Relaxed structures from a DFT study of an O vacancy near the interface of La-doped HfO2/SiO2 on Si(001)

They can include metastable forms and reference structures, such as a clean host or a free molecule. Learned potentials proposed many of the starting structures, and made any amorphous part.

A reaction's end (H6Hf29La4O127Si122), relaxed in r2SCAN:
288
Lattice="10.8885 0 0 0 10.8885 0 -0.2157 0.2866 38.3443" pbc="T T T"
Si 7.343 1.505 0.133
Si 6.429 6.609 0.313
Si 3.553 9.485 0.264
Si 9.251 3.974 0.449
Si 1.638 7.018 0.434
Si 4.295 4.355 0.49
Si 9.94 10.042 0.477
Si 0.684 0.965 0.588
Si 5.526 2.634 1.482
Si 5.319 8.335 1.503
Si 10.876 8.216 1.635
Si 8.015 5.514 1.69
Si 2.501 0.044 1.754
Si 8.249 0.098 1.782
Si 10.757 2.786 1.804
Si 2.772 5.53 1.834
Si 4.037 1.422 2.924
Si 6.731 9.603 2.947
Si 6.727 4.063 3.025
Si 9.446 6.884 2.977
Si 1.318 4.151 3.066
Si 4.083 6.988 3.088
Si 9.444 1.49 3.234
Si 1.259 9.54 3.151
Si 5.367 0.066 4.339
Si 8.089 8.241 4.348
Si 2.702 2.775 4.373
Si 5.404 5.511 4.376
Si 10.81 5.529 4.378
Si 10.821 0.061 4.487
Si 8.053 2.825 4.515
Si 2.67 8.239 4.482
Si 4.02 4.167 5.745
Si 1.342 1.426 5.787
Si 6.689 1.413 5.788
Si 9.471 4.19 5.794
Si 1.283 6.86 5.785
Si 6.776 6.86 5.751
Si 4.042 9.622 5.781
Si 9.429 9.581 5.774
Si 8.083 0.056 7.127
Si 5.354 2.806 7.138
Si 10.837 2.802 7.123
Si 2.654 5.498 7.127
Si 5.401 8.229 7.112
Si 10.816 8.242 7.135
Si 2.689 0.074 7.165
Si 8.125 5.538 7.164
Si 9.457 1.426 8.474
Si 4.015 1.454 8.529
Si 1.303 4.149 8.501
Si 6.744 4.154 8.497
Si 4.03 6.868 8.476
Si 9.481 6.899 8.524
Si 1.306 9.592 8.508
Si 6.744 9.592 8.499
Si -0.045 0.102 9.851
Si 5.409 0.095 9.854
Si 2.634 2.792 9.882
Si 8.079 2.76 9.855
Si -0.035 5.528 9.857
Si 5.385 5.519 9.863
Si 2.676 8.211 9.861
Si 8.106 8.252 9.871
Si 9.479 4.128 11.146
Si 4.016 4.141 11.215
Si 6.756 6.879 11.23
Si 4.052 9.614 11.177
Si 9.464 9.649 11.194
Si 6.716 1.438 11.298
Si 1.286 1.451 11.279
Si 1.34 6.841 11.26
Si 8.118 5.429 12.508
Si -0.05 8.281 12.504
Si 8.144 0.102 12.627
Si 10.78 2.848 12.616
Si 2.695 5.432 12.647
Si 5.409 8.293 12.563
Si 2.721 10.959 12.562
Si 5.28 2.788 12.66
Si 9.52 6.815 13.763
Si 6.718 4.153 13.934
Si 4.076 6.893 13.892
Si 1.315 9.639 13.868
Si 9.437 1.519 14.035
Si 6.783 9.627 13.98
Si 3.919 1.418 14.117
Si 1.314 4.061 14.084
Si 0.327 0.462 15.114
Si 7.997 7.938 15.09
Si 2.496 8.065 15.143
Si 0.254 5.844 15.172
Si 5.679 5.814 15.223
Si 5.625 0.306 15.33
Si 1.993 2.17 15.443
Si 7.782 2.632 15.378
O 1.371 6.966 15.592
O 6.866 6.887 15.652
O 6.706 1.455 15.802
O 8.991 8.423 16.313
H -0.064 10.847 16.448
H 5.087 5.267 16.47
O 3.172 8.615 16.523
O 10.528 5.418 16.62
O 8.215 3.426 16.746
O 5.033 10.507 16.691
O 2.025 2.354 17.112
Si 3.789 9.792 17.431
O 2.633 10.84 17.774
Si 8.926 8.343 17.916
Si 10.54 5.646 18.202
Si 8.132 3.971 18.271
O 7.397 7.985 18.279
Si 1.887 1.272 18.351
O 7.243 5.322 18.417
O 9.41 9.751 18.506
O 0.327 0.858 18.636
O 9.882 7.132 18.561
O 9.618 4.44 18.776
O 4.325 9.146 18.815
O 1.111 5.619 18.897
O 7.54 2.782 19.173
O 5.22 6.714 19.157
Si 6.847 6.719 19.152
Si 10.286 10.717 19.48
O 2.527 1.738 19.756
Si 4.286 7.859 19.814
O 5.958 0.826 20.064
O 2.817 7.229 20.108
Si 2.041 5.795 20.228
O 3.203 4.682 20.325
O 0.348 9.63 20.274
Si 6.615 2.267 20.398
O 9.354 0.593 20.524
O 5.431 3.357 20.619
O 7.439 6.99 20.622
H 8.284 4.64 20.943
H 7.519 4.666 20.886
O 2.921 9.933 20.901
O 5.121 8.465 21.096
Hf 4.81 10.581 21.205
O 0.582 3.173 21.325
Si 4.35 4.251 21.405
La 9.967 7.459 21.448
O 0.993 5.713 21.494
Si 1.45 9.834 21.496
Hf 2.113 2.045 21.698
O 8.49 9.21 21.745
O 7.476 2.146 21.789
Si 10.667 4.463 21.9
O 5.135 5.456 22.138
Hf 8.357 0.28 22.212
O 1.119 0.348 22.277
O 3.946 1.006 22.35
Hf 6.853 8.18 22.318
O 1.127 8.566 22.402
O 3.496 3.449 22.541
O 6.279 10.354 22.636
O 7.925 6.668 23.1
La 7.813 4.258 23.271
O 10.452 4.056 23.514
O 9.638 0.551 23.615
O 2.786 6.812 23.595
O 10.279 7.41 23.748
O 5.384 8.015 23.836
Hf 4.59 6.257 23.911
O 1.931 2.047 23.993
Hf 4.002 1.842 24.206
O 5.804 2.701 24.202
Hf 1.256 7.792 24.352
O 7.631 9.027 24.383
Hf 0.522 0.762 24.577
O 6.331 5.235 24.724
O 1.383 9.838 24.901
Hf 8.702 7.432 24.963
O 4.125 10.84 24.958
Hf 5.866 9.75 25.095
O 0.936 5.881 25.275
Hf -0.122 4.205 25.505
O 9.041 5.409 25.515
O 10.341 2.12 25.724
O 4.193 5.659 25.853
Hf 5.834 3.754 25.978
O 4.106 2.656 26.19
O 2.281 7.851 26.247
O 9.864 8.386 26.29
O 7.665 3.134 26.46
O 4.83 8.668 26.465
Hf 2.776 9.825 26.506
O 6.604 10.928 26.531
O 1.8 0.81 26.663
O 1.56 3.901 26.822
Hf 2.329 5.864 26.764
O 7.447 7.289 26.816
Hf 5.406 6.888 27.326
Hf 9.133 1.969 27.43
O 9.919 4.074 27.468
Hf 8.272 5.359 27.495
O 6.258 5.025 27.563
O 9.635 10.892 27.71
Hf 3.066 1.962 27.793
O 4.006 10.875 27.899
Hf 8.973 8.706 28.003
O 3.779 5.997 28.262
Hf 6.093 0.331 28.428
O 1.053 6.102 28.352
O 1.697 9.518 28.371
O 9.215 6.718 28.68
O 10.698 2.12 28.782
Hf 0.637 4.045 28.809
O 7.556 1.746 28.873
O 7.359 9.591 28.937
O 4.989 2.126 28.974
Hf 0.305 11.014 29.109
O 2.478 3.378 29.164
O 5.74 7.28 29.253
O 8.112 4.534 29.392
O 2.213 0.903 29.532
O 10.319 9.123 29.461
Hf 1.14 7.704 29.671
O 3.191 8.016 29.813
Hf 3.218 10.03 29.925
Hf 6.668 3.284 30.062
O 5.224 10.232 30.092
Hf 4.121 6.181 30.212
O 5.091 4.439 30.479
O -0.071 4.633 30.648
Hf 6.451 8.663 30.598
O 2.155 5.795 30.799
Hf 9.061 5.885 30.762
O 8.087 7.628 30.834
O 10.701 7.126 30.988
O -0.121 0.52 31.122
La 3.567 2.34 31.109
O 1.46 9.239 31.162
O 6.097 2.009 31.591
O 1.173 2.898 31.717
O 5.114 7.445 31.707
O 7.817 4.301 31.806
Si 1.332 4.684 31.777
O 3.324 10.887 31.817
La 9.762 8.942 31.975
Si 0.027 1.786 32.129
O 9.425 2.367 32.221
O 7.238 9.602 32.424
O 2.938 4.314 32.499
O 9.251 6.563 32.904
Si 8.466 3.408 33.001
Hf 2.272 9.694 33.024
O 0.661 5.248 33.128
Si 6.024 1.971 33.219
Si 4.626 7.444 33.272
O 3.093 7.931 33.309
O 0.492 1.328 33.638
O 4.815 3.041 33.56
Si 3.973 4.456 33.737
O 4.791 5.869 33.701
O 5.755 0.468 33.757
O 7.378 2.558 33.848
Si 10.136 5.617 33.84
O 0.291 9.722 33.849
Si 6.466 9.873 33.838
O 9.316 4.233 34.08
O 5.492 8.573 34.061
O 3.047 10.661 34.584
Si 0.032 11.088 34.738
O 9.412 0.536 35.227
O 3.257 4.449 35.156
O 7.38 9.901 35.19
O 10.494 6.186 35.305
Si 2.612 0.408 35.978
O 2.754 2.025 35.991
O 0.988 11.02 36.042
Si 8.237 10.826 36.212
Si 2.506 3.586 36.283
O 0.958 4.073 36.298
Si 0.094 5.414 36.636
O 7.249 0.987 37.007
O 3.459 10.64 37.21
O 9.04 9.969 37.341
H 6.853 7.414 37.421
O 9.698 4.984 37.5
O 0.962 6.489 37.455
H 0.831 1.809 37.621
O 3.17 3.946 37.691
O 8.026 3.12 38.19
O 5.099 5.759 38.185
O 2.415 8.477 38.213

A reaction's end (H6Hf29La4O127Si122), relaxed in r2SCAN:
288
Lattice="10.8885 0 0 0 10.8885 0 -0.2157 0.2866 38.3443" pbc="T T T"
Si 7.332 1.501 0.136
Si 6.422 6.61 0.316
Si 3.546 9.48 0.273
Si 1.628 7.015 0.442
Si 9.236 3.974 0.45
Si 4.287 4.356 0.489
Si 9.929 10.037 0.484
Si 0.672 0.96 0.592
Si 5.514 2.63 1.48
Si 5.31 8.332 1.508
Si 10.866 8.213 1.641
Si 8.002 5.512 1.696
Si 2.49 0.041 1.757
Si 8.238 0.095 1.785
Si 10.746 2.784 1.801
Si 2.764 5.526 1.835
Si 4.025 1.419 2.923
Si 6.72 9.601 2.949
Si 6.713 4.059 3.026
Si 9.434 6.881 2.979
Si 1.307 4.147 3.064
Si 4.073 6.983 3.089
Si 9.433 1.489 3.233
Si 1.247 9.537 3.154
Si 5.356 0.064 4.338
Si 8.077 8.238 4.349
Si 2.69 2.771 4.372
Si 5.391 5.506 4.377
Si 10.799 5.525 4.375
Si 10.808 0.06 4.487
Si 8.041 2.822 4.513
Si 2.659 8.234 4.481
Si 4.007 4.163 5.744
Si 1.33 1.423 5.785
Si 6.677 1.41 5.785
Si 9.46 4.186 5.79
Si 1.271 6.856 5.781
Si 6.763 6.856 5.75
Si 4.03 9.618 5.777
Si 9.417 9.579 5.772
Si 8.07 0.053 7.125
Si 5.342 2.802 7.133
Si 10.825 2.8 7.118
Si 2.64 5.494 7.123
Si 5.386 8.225 7.108
Si 10.804 8.238 7.129
Si 2.678 0.068 7.16
Si 8.113 5.532 7.159
Si 4.005 1.447 8.521
Si 9.444 1.426 8.468
Si 1.29 4.146 8.496
Si 6.731 4.149 8.492
Si 4.014 6.864 8.472
Si 9.468 6.893 8.516
Si 1.294 9.587 8.501
Si 6.73 9.588 8.493
Si 5.397 0.09 9.849
Si 10.832 0.1 9.838
Si 2.624 2.787 9.871
Si 8.067 2.757 9.853
Si -0.051 5.524 9.851
Si 5.371 5.514 9.852
Si 2.659 8.206 9.858
Si 8.092 8.244 9.858
Si 9.464 4.128 11.146
Si 4.006 4.133 11.204
Si 6.74 6.873 11.218
Si 4.039 9.607 11.168
Si 9.45 9.645 11.172
Si 1.277 1.446 11.264
Si 6.704 1.433 11.293
Si 1.318 6.837 11.257
Si 8.098 5.432 12.506
Si 10.813 8.286 12.492
Si 2.711 10.956 12.549
Si 10.773 2.84 12.601
Si 2.678 5.42 12.63
Si 5.396 8.284 12.553
Si 8.134 10.974 12.612
Si 5.273 2.788 12.655
Si 9.481 6.837 13.76
Si 1.3 9.639 13.85
Si 6.709 4.15 13.939
Si 4.06 6.877 13.871
Si 9.434 1.499 14.009
Si 6.771 9.616 13.969
Si 3.913 1.412 14.104
Si 1.302 4.052 14.07
Si 0.323 0.459 15.108
Si 0.226 5.847 15.119
Si 7.948 7.927 15.123
Si 2.477 8.053 15.108
Si 5.642 5.798 15.227
Si 5.62 0.298 15.314
Si 1.998 2.165 15.433
Si 7.792 2.608 15.352
O 1.346 6.959 15.559
O 6.804 6.889 15.685
O 6.704 1.446 15.79
O 8.88 8.403 16.388
H -0.077 10.837 16.438
H 5.031 5.24 16.459
O 3.155 8.602 16.484
O 10.453 5.443 16.552
O 8.289 3.375 16.714
O 5.04 10.476 16.669
O 2.075 2.339 17.099
Si 3.795 9.754 17.404
O 2.656 10.811 17.773
Si 8.946 8.33 17.987
Si 10.588 5.657 18.129
Si 8.205 3.961 18.219
Si 1.938 1.262 18.343
O 7.284 5.292 18.333
O 9.45 9.759 18.51
O 0.365 0.881 18.617
O 9.977 7.144 18.555
O 7.487 7.949 18.56
O 9.676 4.461 18.742
O 1.216 5.583 18.686
O 4.346 9.062 18.757
O 7.602 2.806 19.155
O 5.262 6.642 19.181
Si 6.887 6.583 19.237
Si 10.323 10.749 19.465
O 2.592 1.713 19.743
Si 4.312 7.804 19.796
O 5.781 0.983 19.905
Si 2.01 5.746 20.101
O 2.835 7.164 20.077
Si 6.598 2.302 20.316
O 3.151 4.616 20.297
O 0.393 9.661 20.254
O 9.39 0.623 20.506
O 5.621 3.59 20.639
O 7.457 6.574 20.753
O 2.963 9.887 20.834
O 5.172 8.464 21.037
H 9.414 3.782 21.146
Hf 4.819 10.61 21.099
O 0.782 5.681 21.213
O 0.75 3.22 21.412
Si 4.351 4.324 21.36
La 10.059 7.634 21.424
Si 1.51 9.86 21.468
O 8.453 9.232 21.647
Hf 2.217 2.048 21.707
O 7.432 2.109 21.697
Si 10.607 4.38 21.869
O 5.03 5.63 22.015
H 9.581 5.6 22.039
Hf 8.374 0.321 22.189
O 1.183 0.364 22.231
O 3.974 0.937 22.355
Hf 6.812 8.307 22.374
O 1.176 8.598 22.381
O 6.325 10.405 22.447
O 3.655 3.43 22.515
La 7.522 4.641 22.517
O 7.777 6.811 23.246
O 10.357 4.079 23.474
O 2.7 6.777 23.526
O 9.693 0.532 23.576
O 10.247 7.544 23.738
Hf 4.528 6.34 23.876
O 5.307 8.122 23.86
O 1.976 2.054 23.954
Hf 4.037 1.74 24.241
O 5.905 2.296 24.243
O 6.149 4.98 24.37
Hf 1.238 7.827 24.355
O 7.592 9.15 24.355
Hf 0.542 0.808 24.565
O 1.384 9.876 24.901
Hf 8.7 7.543 24.999
O 4.128 10.777 25.014
O 0.889 5.916 25.254
Hf 5.862 9.749 25.253
Hf 10.666 4.261 25.454
O 9.03 5.543 25.571
O 10.387 2.137 25.74
Hf 6.011 3.606 25.784
O 4.184 5.89 25.813
O 4.181 2.708 26.179
O 2.234 7.881 26.231
O 9.866 8.484 26.315
O 7.768 3.076 26.453
Hf 2.758 9.838 26.541
O 1.878 0.857 26.642
O 4.797 8.689 26.571
O 6.644 10.926 26.641
Hf 2.319 5.88 26.73
O 1.523 3.958 26.78
O 7.417 7.399 26.807
O 6.29 5.046 27.311
Hf 5.38 6.869 27.329
Hf 9.176 1.975 27.447
O 9.903 4.104 27.484
Hf 8.278 5.418 27.502
Hf 3.144 1.975 27.79
O 9.656 10.903 27.761
O 4.029 10.889 27.933
Hf 8.978 8.765 28.038
O 3.777 5.936 28.253
O 1.061 6.138 28.332
O 1.685 9.544 28.387
Hf 6.117 0.343 28.523
O 9.208 6.773 28.69
O -0.154 2.139 28.803
Hf 0.663 4.065 28.769
O 7.588 1.768 28.927
O 5.012 2.122 29.028
O 7.378 9.604 29.027
O 2.497 3.38 29.137
Hf 0.32 11.039 29.166
O 5.752 7.221 29.279
O 8.03 4.605 29.393
O 2.234 0.912 29.546
O 10.322 9.146 29.509
Hf 1.132 7.709 29.675
O 3.192 8.006 29.774
Hf 3.218 10.026 29.946
Hf 6.683 3.28 30.109
O 5.22 10.208 30.139
Hf 4.108 6.159 30.205
O 5.092 4.429 30.49
O -0.075 4.629 30.625
Hf 6.432 8.623 30.626
O 2.133 5.801 30.784
Hf 9.061 5.883 30.771
O 8.074 7.608 30.88
O 10.696 7.127 31.002
La 3.564 2.342 31.118
O -0.1 0.523 31.17
O 1.486 9.234 31.167
O 6.088 2.001 31.631
O 1.167 2.907 31.739
O 5.073 7.429 31.728
O 7.835 4.277 31.817
Si 1.317 4.687 31.764
O 3.321 10.893 31.84
La 9.742 8.937 31.993
Si 0.035 1.794 32.17
O 9.421 2.343 32.268
O 7.223 9.588 32.447
O 2.942 4.337 32.481
O 9.244 6.553 32.918
Si 8.463 3.395 33.033
Hf 2.266 9.697 33.039
O 0.651 5.242 33.122
Si 6.007 1.969 33.255
Si 4.6 7.436 33.296
O 3.068 7.928 33.343
O 4.794 3.039 33.588
O 0.503 1.343 33.682
Si 3.951 4.457 33.743
O 4.776 5.867 33.74
O 5.749 0.465 33.793
Si 10.135 5.61 33.848
O 7.36 2.567 33.882
O 0.283 9.732 33.855
Si 6.452 9.863 33.857
O 9.315 4.227 34.103
O 5.471 8.569 34.078
O 3.043 10.661 34.601
Si 0.029 11.088 34.759
O 3.195 4.442 35.141
O 9.406 0.531 35.243
O 7.374 9.886 35.205
O 10.502 6.183 35.309
Si 2.605 0.401 35.994
O 2.737 2.018 36.015
O 0.983 11.001 36.065
Si 8.228 10.817 36.221
Si 2.481 3.58 36.29
O 0.931 4.058 36.333
Si 0.079 5.411 36.647
O 7.239 0.98 37.014
O 3.459 10.636 37.223
H 6.85 7.416 37.427
O 9.029 9.96 37.351
O 9.671 4.998 37.503
O 0.947 6.486 37.467
H 0.818 1.804 37.625
O 3.168 3.955 37.684
O 8.014 3.118 38.193
O 5.092 5.761 38.188
O 2.407 8.473 38.22

A reaction's end (H6Hf29La4O127Si122), relaxed in r2SCAN:
288
Lattice="10.8885 0 0 0 10.8885 0 -0.2157 0.2866 38.3443" pbc="T T T"
Si 7.343 1.505 0.134
Si 6.429 6.609 0.313
Si 3.554 9.485 0.263
Si 9.252 3.973 0.45
Si 1.638 7.018 0.435
Si 4.295 4.355 0.491
Si 9.94 10.042 0.477
Si 0.684 0.964 0.589
Si 5.526 2.633 1.482
Si 5.319 8.335 1.503
Si 10.876 8.216 1.635
Si 8.016 5.514 1.691
Si 2.502 0.044 1.754
Si 8.249 0.097 1.783
Si 10.758 2.785 1.805
Si 2.773 5.53 1.834
Si 4.037 1.421 2.924
Si 6.731 9.602 2.947
Si 6.727 4.062 3.026
Si 9.447 6.883 2.977
Si 1.318 4.15 3.066
Si 4.084 6.987 3.088
Si 9.445 1.489 3.235
Si 1.259 9.539 3.151
Si 5.368 0.066 4.339
Si 8.09 8.241 4.348
Si 2.703 2.774 4.374
Si 5.404 5.51 4.376
Si 10.811 5.529 4.378
Si 10.821 0.061 4.487
Si 8.054 2.825 4.515
Si 2.671 8.238 4.482
Si 4.021 4.166 5.745
Si 1.343 1.425 5.787
Si 6.689 1.413 5.789
Si 9.472 4.189 5.794
Si 1.284 6.86 5.785
Si 6.777 6.859 5.751
Si 4.043 9.621 5.782
Si 9.43 9.581 5.774
Si 8.084 0.055 7.127
Si 5.355 2.806 7.138
Si 10.839 2.801 7.123
Si 2.655 5.497 7.127
Si 5.402 8.229 7.112
Si 10.817 8.242 7.135
Si 2.69 0.073 7.165
Si 8.126 5.537 7.164
Si 9.458 1.425 8.474
Si 4.017 1.453 8.529
Si 1.304 4.149 8.5
Si 6.745 4.154 8.497
Si 4.032 6.867 8.476
Si 9.482 6.899 8.524
Si 1.307 9.592 8.508
Si 6.745 9.591 8.499
Si -0.044 0.102 9.851
Si 5.411 0.094 9.854
Si 2.635 2.792 9.882
Si 8.08 2.759 9.854
Si -0.034 5.528 9.857
Si 5.387 5.519 9.862
Si 2.678 8.211 9.861
Si 8.108 8.252 9.87
Si 9.48 4.127 11.146
Si 4.018 4.141 11.214
Si 6.758 6.879 11.23
Si 4.053 9.613 11.176
Si 9.465 9.649 11.194
Si 6.717 1.438 11.297
Si 1.288 1.451 11.278
Si 1.341 6.841 11.26
Si 8.12 5.429 12.508
Si -0.049 8.28 12.503
Si 8.146 0.102 12.627
Si 10.782 2.848 12.616
Si 2.696 5.431 12.647
Si 5.41 8.293 12.563
Si 2.723 10.959 12.562
Si 5.282 2.788 12.659
Si 9.521 6.815 13.763
Si 6.719 4.153 13.933
Si 4.077 6.893 13.892
Si 1.316 9.639 13.867
Si 9.438 1.519 14.034
Si 6.784 9.627 13.979
Si 3.921 1.418 14.116
Si 1.315 4.061 14.084
Si 0.328 0.462 15.113
Si 7.998 7.938 15.089
Si 2.498 8.065 15.143
Si 0.255 5.844 15.172
Si 5.68 5.813 15.223
Si 5.626 0.306 15.329
Si 1.994 2.17 15.442
Si 7.783 2.632 15.378
O 1.372 6.966 15.592
O 6.867 6.887 15.652
O 6.707 1.455 15.801
O 8.991 8.423 16.312
H -0.062 10.847 16.448
H 5.088 5.266 16.47
O 3.173 8.615 16.522
O 10.529 5.418 16.619
O 8.216 3.426 16.745
O 5.034 10.507 16.691
O 2.025 2.355 17.112
Si 3.79 9.792 17.431
O 2.633 10.84 17.773
Si 8.926 8.343 17.915
Si 10.541 5.646 18.201
Si 8.132 3.972 18.27
O 7.398 7.985 18.278
Si 1.888 1.271 18.351
O 7.243 5.322 18.416
O 9.41 9.751 18.505
O 0.328 0.858 18.636
O 9.883 7.132 18.561
O 9.619 4.44 18.775
O 4.325 9.147 18.814
O 1.111 5.62 18.896
O 7.539 2.781 19.172
O 5.22 6.714 19.157
Si 6.847 6.719 19.152
Si 10.286 10.717 19.48
O 2.527 1.738 19.756
Si 4.286 7.859 19.814
O 5.957 0.827 20.062
O 2.817 7.23 20.107
Si 2.041 5.795 20.227
O 3.203 4.683 20.324
O 0.348 9.63 20.274
Si 6.615 2.268 20.397
O 9.354 0.593 20.523
O 5.431 3.357 20.619
O 7.44 6.99 20.622
H 8.283 4.64 20.942
H 7.517 4.665 20.885
O 2.921 9.933 20.9
O 5.12 8.465 21.095
Hf 4.81 10.581 21.204
O 0.582 3.173 21.326
Si 4.35 4.25 21.404
La 9.967 7.459 21.449
O 0.993 5.713 21.493
Si 1.45 9.834 21.495
Hf 2.113 2.045 21.698
O 8.49 9.21 21.745
O 7.476 2.146 21.788
Si 10.667 4.463 21.9
O 5.135 5.455 22.139
Hf 8.357 0.28 22.211
O 1.119 0.347 22.276
O 3.946 1.005 22.35
Hf 6.853 8.181 22.318
O 1.128 8.566 22.401
O 3.495 3.448 22.54
O 6.28 10.354 22.634
O 7.924 6.669 23.1
La 7.812 4.258 23.271
O 10.451 4.057 23.514
O 9.638 0.552 23.615
O 2.785 6.811 23.595
O 10.279 7.411 23.748
O 5.384 8.016 23.835
Hf 4.59 6.257 23.912
O 1.931 2.046 23.993
Hf 4.002 1.842 24.205
O 5.804 2.701 24.202
Hf 1.256 7.792 24.351
O 7.631 9.027 24.383
Hf 0.521 0.763 24.577
O 6.33 5.235 24.724
O 1.382 9.838 24.901
Hf 8.702 7.432 24.963
O 4.125 10.84 24.959
Hf 5.865 9.75 25.096
O 0.935 5.882 25.275
Hf -0.123 4.205 25.505
O 9.04 5.41 25.515
O 10.34 2.12 25.724
O 4.193 5.66 25.853
Hf 5.833 3.754 25.978
O 4.105 2.656 26.19
O 2.28 7.852 26.246
O 9.863 8.387 26.291
O 7.665 3.134 26.46
O 4.83 8.668 26.465
Hf 2.775 9.826 26.506
O 6.604 10.928 26.531
O 1.8 0.81 26.663
O 1.559 3.902 26.822
Hf 2.329 5.864 26.764
O 7.446 7.289 26.816
Hf 5.405 6.888 27.326
Hf 9.132 1.969 27.43
O 9.918 4.074 27.468
Hf 8.271 5.36 27.495
O 6.257 5.025 27.564
O 9.634 10.892 27.711
Hf 3.065 1.963 27.793
O 4.005 10.875 27.899
Hf 8.972 8.706 28.004
O 3.778 5.998 28.262
Hf 6.092 0.331 28.428
O 1.053 6.102 28.352
O 1.696 9.518 28.371
O 9.215 6.718 28.68
O 10.698 2.12 28.782
Hf 0.637 4.045 28.81
O 7.555 1.747 28.874
O 7.358 9.592 28.938
O 4.988 2.126 28.974
Hf 0.304 11.014 29.109
O 2.477 3.379 29.164
O 5.739 7.28 29.253
O 8.111 4.534 29.392
O 2.212 0.903 29.532
O 10.318 9.124 29.462
Hf 1.139 7.704 29.671
O 3.19 8.017 29.814
Hf 3.217 10.031 29.925
Hf 6.667 3.284 30.062
O 5.223 10.232 30.092
Hf 4.12 6.181 30.213
O 5.09 4.439 30.479
O -0.072 4.633 30.648
Hf 6.45 8.663 30.599
O 2.154 5.795 30.799
Hf 9.06 5.885 30.762
O 8.086 7.628 30.834
O 10.7 7.126 30.989
O -0.123 0.521 31.122
La 3.566 2.34 31.109
O 1.459 9.239 31.162
O 6.096 2.01 31.592
O 1.171 2.898 31.718
O 5.113 7.445 31.708
O 7.816 4.302 31.807
Si 1.33 4.684 31.777
O 3.323 10.887 31.817
La 9.761 8.943 31.975
Si 0.026 1.787 32.129
O 9.424 2.368 32.222
O 7.236 9.603 32.425
O 2.936 4.314 32.5
O 9.25 6.564 32.905
Si 8.464 3.409 33.001
Hf 2.271 9.694 33.024
O 0.66 5.248 33.128
Si 6.023 1.972 33.219
Si 4.625 7.444 33.272
O 3.091 7.931 33.309
O 0.49 1.328 33.639
O 4.813 3.041 33.56
Si 3.971 4.456 33.737
O 4.79 5.87 33.701
O 5.754 0.468 33.757
O 7.377 2.558 33.848
Si 10.135 5.618 33.84
O 0.29 9.723 33.849
Si 6.465 9.873 33.838
O 9.314 4.233 34.08
O 5.491 8.574 34.061
O 3.046 10.661 34.584
Si 0.03 11.088 34.739
O 9.41 0.536 35.228
O 3.256 4.449 35.156
O 7.379 9.901 35.19
O 10.493 6.186 35.305
Si 2.611 0.408 35.978
O 2.753 2.025 35.991
O 0.987 11.02 36.043
Si 8.236 10.826 36.212
Si 2.505 3.586 36.283
O 0.957 4.073 36.299
Si 0.094 5.414 36.636
O 7.248 0.987 37.008
O 3.458 10.64 37.21
O 9.039 9.968 37.341
H 6.854 7.413 37.422
O 9.698 4.985 37.501
O 0.961 6.489 37.455
H 0.831 1.809 37.622
O 3.17 3.946 37.692
O 8.027 3.12 38.191
O 5.099 5.759 38.186
O 2.415 8.477 38.213
